Relaxed structures: Im-3m W(110) on Fm-3m Co2FeAl(110)

6 cells of W(110) on 2 of Co2FeAl(110), with [1-1-1] along [001]; the film is strained by +3.1% and +3.1% in the plane and −2.3% along its normal. The learned potential PET-MAD placed the film on the substrate, for up to three pairs of terminations. DFT then relaxed up to 6 Å on each side of the interface, with the rest of the substrate held and the rest of the film rigid, and the same atoms of each slab alone.

The interface (Al12Co24Fe12W36), relaxed in r2SCAN+rVV10:
84
Lattice="0 5.6437 0 -7.9814 0 0 0 0 36" pbc="T T F"
Al -5.986 0 6.516
Al -1.995 0 6.516
Co -3.991 1.411 6.516
Co 0 1.411 6.516
Fe -5.986 2.822 6.516
Fe -1.995 2.822 6.516
Co -3.991 4.233 6.516
Co 0 4.233 6.516
Fe -3.991 0 8.512
Fe 0 0 8.512
Co -5.986 1.411 8.512
Co -1.995 1.411 8.512
Al -3.991 2.822 8.512
Al 0 2.822 8.512
Co -5.986 4.233 8.512
Co -1.995 4.233 8.512
Al -5.986 0 10.507
Al -1.995 0 10.507
Co -3.991 1.411 10.507
Co 0 1.411 10.507
Fe -5.986 2.822 10.507
Fe -1.995 2.822 10.507
Co -3.991 4.233 10.507
Co 0 4.233 10.507
Fe -3.991 0 12.497
Fe 0 0 12.498
Co -5.987 1.405 12.512
Co -1.996 1.416 12.511
Al -3.991 2.822 12.499
Al 0 2.822 12.5
Co -5.986 4.228 12.511
Co -1.995 4.238 12.512
Al -2 0.023 14.512
Co -7.979 1.406 14.505
Co -3.996 1.405 14.496
Fe -5.984 2.801 14.505
Fe -1.998 2.842 14.505
Co -3.986 4.238 14.496
Co -0.003 4.239 14.505
Al -5.982 5.62 14.512
Al -3.99 2.821 16.442
Al -0.001 2.824 16.443
Fe -0.001 0.002 16.475
Fe -3.992 5.643 16.496
Co -5.981 1.324 16.577
Co -2.001 1.457 16.565
Co -5.98 4.186 16.565
Co -2.002 4.319 16.578
W -1.397 0.374 18.721
W -6.607 2.421 18.726
W -1.393 3.208 18.724
W -6.603 5.256 18.722
W -3.998 1.399 18.751
W -4 4.235 18.752
W -5.333 0.474 20.905
W -0.009 1.403 20.885
W -2.665 2.334 20.908
W -5.334 3.297 20.908
W -0.01 4.229 20.885
W -2.667 5.157 20.905
W -1.337 0.465 23.077
W -3.999 1.404 23.085
W -6.663 2.345 23.076
W -1.337 3.287 23.076
W -4.001 4.227 23.085
W -6.663 5.166 23.077
W -5.33 0.464 25.256
W -0.009 1.405 25.256
W -2.67 2.345 25.256
W -5.33 3.286 25.256
W -0.009 4.227 25.256
W -2.67 5.167 25.256
W -1.336 0.464 27.442
W -3.996 1.405 27.442
W -6.657 2.346 27.442
W -1.336 3.286 27.442
W -3.996 4.227 27.442
W -6.657 5.168 27.442
W -5.323 0.464 29.53
W -0.003 1.404 29.53
W -2.663 2.345 29.53
W -5.323 3.285 29.53
W -0.003 4.226 29.53
W -2.663 5.167 29.53

The strained slab of Im-3m W(110) alone (W36), relaxed in r2SCAN+rVV10:
36
Lattice="0 5.6437 0 -7.9814 0 0 0 0 24" pbc="T T F"
W -1.346 0.463 6.636
W -4.006 1.404 6.636
W -6.667 2.344 6.636
W -1.346 3.285 6.636
W -4.006 4.225 6.636
W -6.667 5.166 6.636
W -5.337 0.462 8.715
W -0.016 1.403 8.715
W -2.676 2.343 8.715
W -5.337 3.284 8.715
W -0.016 4.225 8.715
W -2.676 5.165 8.715
W -1.346 0.462 10.923
W -4.007 1.403 10.923
W -6.667 2.344 10.923
W -1.346 3.284 10.923
W -4.007 4.225 10.923
W -6.667 5.165 10.923
W -5.338 0.462 13.092
W -0.017 1.403 13.092
W -2.677 2.344 13.092
W -5.338 3.284 13.092
W -0.017 4.225 13.092
W -2.677 5.166 13.092
W -1.343 0.463 15.278
W -4.004 1.403 15.278
W -6.664 2.344 15.278
W -1.343 3.285 15.278
W -4.004 4.225 15.278
W -6.664 5.166 15.278
W -5.331 0.462 17.367
W -0.01 1.402 17.367
W -2.67 2.343 17.367
W -5.331 3.284 17.367
W -0.01 4.224 17.367
W -2.67 5.165 17.367
